Relaxed point defects in PbZrO4 (Cmmm)

Each is one defect in a periodic cell, named by the atoms that it adds and removes. Nearby atoms may have rearranged, and its site needn't be the most stable one. Unless it was free, the lattice is the bulk crystal's, which may come from another functional.

One O vacancy (O63Pb16Zr16), relaxed in r2SCAN:
95
Lattice="-6.9741 -7.0147 6.6082 0 -14.0293 13.2163 13.9481 14.0293 0" pbc="T T T"
O 0 -1.47 1.652
O 3.538 2.093 1.652
O 6.974 5.613 1.652
O 10.449 9.112 1.652
O 2.239 0.017 3.284
Pb 3.49 3.49 3.3
O 5.665 3.546 3.303
Pb 6.974 7 3.308
O 9.168 6.992 3.301
Pb 10.463 10.51 3.307
O 12.636 10.504 3.313
O 0 -1.352 4.9
O -3.493 -4.918 4.958
Zr 0 -3.448 4.955
Zr 3.488 -0.01 4.956
O 3.481 2.097 4.955
Zr 6.974 3.567 4.957
O 6.974 5.662 5.012
Zr 10.462 7.004 4.956
O -4.735 -6.997 6.628
Pb -3.484 -3.525 6.612
O -1.309 -3.468 6.609
O 1.309 -3.468 6.609
Pb 0 -0.015 6.604
O 2.194 -0.023 6.612
O 4.808 0.013 6.607
Pb 6.974 0.096 6.57
Pb 3.489 3.496 6.606
O 5.662 3.489 6.6
O 8.286 3.489 6.6
O 11.804 6.991 6.59
O 0 -8.433 8.26
Zr -3.449 -7.037 8.26
O 0 -5.611 8.26
O 3.436 -4.922 8.26
Zr 0 -3.524 8.26
O 3.553 -2.116 8.26
O 6.974 -1.323 8.26
Zr 3.493 -0.006 8.26
O 6.974 1.404 8.26
O 10.473 2.098 8.26
Zr 6.974 3.521 8.26
O 10.472 4.892 8.26
O -1.305 -10.515 9.921
O -2.145 -7.038 9.93
Pb 0 -7.03 9.915
O 2.145 -7.038 9.93
O 5.681 -3.594 9.86
O 1.309 -3.468 9.912
Pb 3.484 -3.525 9.908
O 4.808 0.013 9.913
O 9.14 0.013 9.913
O 8.286 3.489 9.921
Pb 10.46 3.496 9.915
Pb 6.974 0.096 9.951
O 0 -5.569 11.523
O 6.974 -1.406 11.513
O -3.481 -11.933 11.566
Zr 0 -10.527 11.559
O -3.464 -9.134 11.572
O 0 -8.421 11.615
Zr 3.486 -7.025 11.564
O 3.493 -4.918 11.563
Zr 6.974 -3.513 11.57
O 3.51 -2.119 11.556
Zr 10.46 -0.01 11.565
O 6.974 1.445 11.605
O -2.239 -14.012 13.236
Pb -3.49 -10.539 13.22
O 2.166 -7.001 13.215
O 4.781 -7.037 13.22
Pb 3.486 -3.519 13.214
O 5.669 -3.501 13.208
O 8.28 -3.501 13.208
Pb 6.974 -0.016 13.214
O 9.119 -0.023 13.198
Pb 0 -13.945 13.282
O -1.293 -10.608 13.268
O 1.293 -10.608 13.268
Zr -3.525 -14.052 14.868
Zr 0 -10.276 14.868
O 3.421 -9.131 14.868
Zr 3.481 -7.021 14.868
O 6.974 -5.618 14.868
Zr 6.974 -3.518 14.868
O 10.45 -2.123 14.868
O -5.669 -17.53 16.529
O -2.239 -14.012 16.5
Pb 0 -13.945 16.455
O 1.293 -10.608 16.469
O 4.781 -7.037 16.517
O 6.974 -5.592 18.123
O -3.51 -16.149 18.181
O 0 -12.606 18.222
O 3.464 -9.134 18.164
